Relaxed structures: BePo

In BePo, a fraction x of the Be atoms was replaced by Mg. Every composition used one cell of 8 atoms with 4 of these sites, and the atoms and the lattice relaxed.

BePo (F-43m), relaxed in PBEsol (our DFT code):
{"group": "F-43m", "cell": {"a": 5.819}, "sites": [["Be", "4a", 0, 0, 0], ["Po", "4c", 0.25, 0.25, 0.25]]}

BePo (F-43m), relaxed in revTPSS (VASP):
{"group": "F-43m", "cell": {"a": 5.854}, "sites": [["Be", "4a", 0, 0, 0], ["Po", "4c", 0.25, 0.25, 0.25]]}

MgBe3Po4 (P-43m), relaxed in PBEsol (our DFT code):
{"group": "P-43m", "cell": {"a": 6.034}, "sites": [["Be", "3c", 0, 0.5, 0.5], ["Mg", "1a", 0, 0, 0], ["Po", "4e", 0.266, 0.266, 0.266]]}

MgBe3Po4 (P-43m), relaxed in r2SCAN (our DFT code):
{"group": "P-43m", "cell": {"a": 6.081}, "sites": [["Be", "3c", 0, 0.5, 0.5], ["Mg", "1a", 0, 0, 0], ["Po", "4e", 0.2648, 0.2648, 0.2648]]}

MgBePo2 (P-4m2), relaxed in HSE06 (our DFT code):
{"group": "P-4m2", "cell": {"a": 4.348, "c": 6.454}, "sites": [["Be", "1c", 0.5, 0.5, 0.5], ["Mg", "1a", 0, 0, 0], ["Po", "2g", 0, 0.5, 0.7151]]}

MgBePo2 (P-4m2), relaxed in PBEsol (our DFT code):
{"group": "P-4m2", "cell": {"a": 4.326, "c": 6.454}, "sites": [["Be", "1c", 0.5, 0.5, 0.5], ["Mg", "1a", 0, 0, 0], ["Po", "2g", 0, 0.5, 0.7138]]}

MgBePo2 (P-4m2), relaxed in r2SCAN (our DFT code):
{"group": "P-4m2", "cell": {"a": 4.367, "c": 6.463}, "sites": [["Be", "1c", 0.5, 0.5, 0.5], ["Mg", "1a", 0, 0, 0], ["Po", "2g", 0, 0.5, 0.7165]]}

MgBePo2 (P-4m2), relaxed in revTPSS (VASP):
{"group": "P-4m2", "cell": {"a": 4.356, "c": 6.482}, "sites": [["Be", "1c", 0.5, 0.5, 0.5], ["Mg", "1a", 0, 0, 0], ["Po", "2g", 0, 0.5, 0.7145]]}

Mg3BePo4 (P-43m), relaxed in PBEsol (our DFT code):
{"group": "P-43m", "cell": {"a": 6.429}, "sites": [["Be", "1b", 0.5, 0.5, 0.5], ["Mg", "3d", 0, 0, 0.5], ["Po", "4e", 0.2704, 0.2704, 0.7296]]}

Mg3BePo4 (P-43m), relaxed in r2SCAN (our DFT code):
{"group": "P-43m", "cell": {"a": 6.462}, "sites": [["Be", "1b", 0.5, 0.5, 0.5], ["Mg", "3d", 0, 0, 0.5], ["Po", "4e", 0.2687, 0.2687, 0.7313]]}

MgPo (F-43m), relaxed in HSE06 (our DFT code):
{"group": "F-43m", "cell": {"a": 6.653}, "sites": [["Mg", "4a", 0, 0, 0], ["Po", "4c", 0.25, 0.25, 0.25]]}

MgPo (F-43m), relaxed in PBEsol (our DFT code):
{"group": "F-43m", "cell": {"a": 6.634}, "sites": [["Mg", "4a", 0, 0, 0], ["Po", "4c", 0.25, 0.25, 0.25]]}

MgPo (F-43m), relaxed in revTPSS (VASP):
{"group": "F-43m", "cell": {"a": 6.673}, "sites": [["Mg", "4a", 0, 0, 0], ["Po", "4c", 0.25, 0.25, 0.25]]}
